Relaxed structures: Fm-3m Ca(111) on P63/mmc La(0001)

1 cell of Ca(111) on 1 of La(0001), with [01-1] along [11-20]; the film is strained by −4.5% and −4.5% in the plane and +0.6% along its normal. The learned potential PET-MAD placed the film on the substrate, for up to three pairs of terminations. DFT then relaxed up to 6 Å on each side of the interface, with the rest of the substrate held and the rest of the film rigid, and the same atoms of each slab alone.

The interface (Ca4La4), relaxed in r2SCAN+rVV10:
8
Lattice="3.7503 0 0 -1.8751 3.2478 0 0 0 34.56" pbc="T T F"
La 0.004 2.159 6.602
La -1.863 3.236 9.371
La 1.894 1.066 12.415
La -1.738 3.178 15.294
Ca 2.035 1.006 18.563
Ca 0.188 2.073 21.821
Ca -1.661 3.137 25.076
Ca 2.081 0.974 28.259

The strained slab of Fm-3m Ca(111) alone (Ca4), relaxed in r2SCAN+rVV10:
4
Lattice="3.7503 0 0 -1.8751 3.2478 0 0 0 23.04" pbc="T T F"
Ca 2.087 0.996 6.735
Ca 0.215 2.063 9.902
Ca -1.662 3.136 13.123
Ca 2.08 0.973 16.305
